Relaxed structures from a DFT study of gaseous TaCl4(NHMe); name: tetrachloro(methylamido)tantalum

They can include metastable forms and fragments. An ion may have rearranged or come apart. Learned potentials proposed many of the starting structures.

The neutral form of TaCl4(NHMe) (1 C, 4 Cl, 4 H, 1 N and 1 Ta atoms, singlet), relaxed in ωB97X-D3(BJ):
11
pbc="F F F"
Ta -0.949 0.375 0.979
Cl -2.599 -1.25 0.687
Cl -0.562 -0.361 3.119
Cl -2.441 2.024 0.406
Cl 0.748 1.942 1.18
C 1.31 -0.28 -1.14
N 0.038 -0.478 -0.45
H 1.947 -1.16 -1.015
H 1.137 -0.118 -2.207
H 1.825 0.586 -0.733
H -0.454 -1.28 -0.824

The cation of TaCl4(NHMe) (1 C, 4 Cl, 4 H, 1 N and 1 Ta atoms, charge +1, doublet), relaxed in ωB97X-D3(BJ):
11
pbc="F F F"
Ta -1.26 0.615 0.784
Cl -2.84 -0.613 -0.225
Cl -0.005 -0.347 2.37
Cl -2.612 1.783 2.127
Cl -0.366 2.342 -0.326
C 1.532 -0.483 -0.694
N 0.11 -0.573 -0.584
H 1.974 -1.469 -0.488
H 1.801 -0.241 -1.732
H 1.942 0.261 -0.015
H -0.276 -1.274 -1.218

The anion of TaCl4(NHMe) (1 C, 4 Cl, 4 H, 1 N and 1 Ta atoms, charge -1, doublet), relaxed in ωB97X-D3(BJ):
11
pbc="F F F"
Ta -0.934 0.395 0.999
Cl -2.659 -1.296 0.694
Cl -0.428 -0.48 3.133
Cl -2.427 2.072 0.268
Cl 0.804 2.066 1.268
C 1.272 -0.279 -1.131
N 0.006 -0.516 -0.46
H 1.95 -1.136 -1.021
H 1.128 -0.099 -2.205
H 1.759 0.596 -0.703
H -0.472 -1.325 -0.841

The neutral form of TaCl3(NHMe) (1 C, 3 Cl, 4 H, 1 N and 1 Ta atoms, doublet), relaxed in ωB97X-D3(BJ):
10
pbc="F F F"
Ta 0.189 -1.455 0.138
Cl -2.068 -1.871 -0.072
Cl 1.007 -2.88 1.739
Cl 1.598 -1.58 -1.681
C -0.28 1.442 -0.345
N 0.226 0.426 0.576
H -0.65 0.965 -1.257
H 0.509 2.142 -0.635
H -1.113 1.997 0.097
H 0.582 0.814 1.439

The cation of TaCl3(NHMe) (1 C, 3 Cl, 4 H, 1 N and 1 Ta atoms, charge +1, singlet), relaxed in ωB97X-D3(BJ):
10
pbc="F F F"
Ta -0.317 1.305 0.524
Cl -0.007 3.316 -0.349
Cl 0.803 1.007 2.429
Cl -2.469 0.843 0.878
C 0.247 -1.41 -0.363
N 0.329 0.026 -0.701
H -0.213 -1.54 0.62
H 1.249 -1.839 -0.332
H -0.369 -1.927 -1.1
H 0.748 0.218 -1.606

The anion of TaCl3(NHMe) (1 C, 3 Cl, 4 H, 1 N and 1 Ta atoms, charge -1, singlet), relaxed in ωB97X-D3(BJ):
10
pbc="F F F"
Ta -1.032 0.245 1.16
Cl -2.938 0.768 2.519
Cl 0.275 -0.336 3.066
Cl -2.225 0.779 -0.817
C 0.931 -0.195 -1.359
N 0.569 -0.19 0.043
H 1.224 -1.197 -1.702
H 0.079 0.128 -1.957
H 1.767 0.488 -1.566
H 1.35 -0.489 0.614
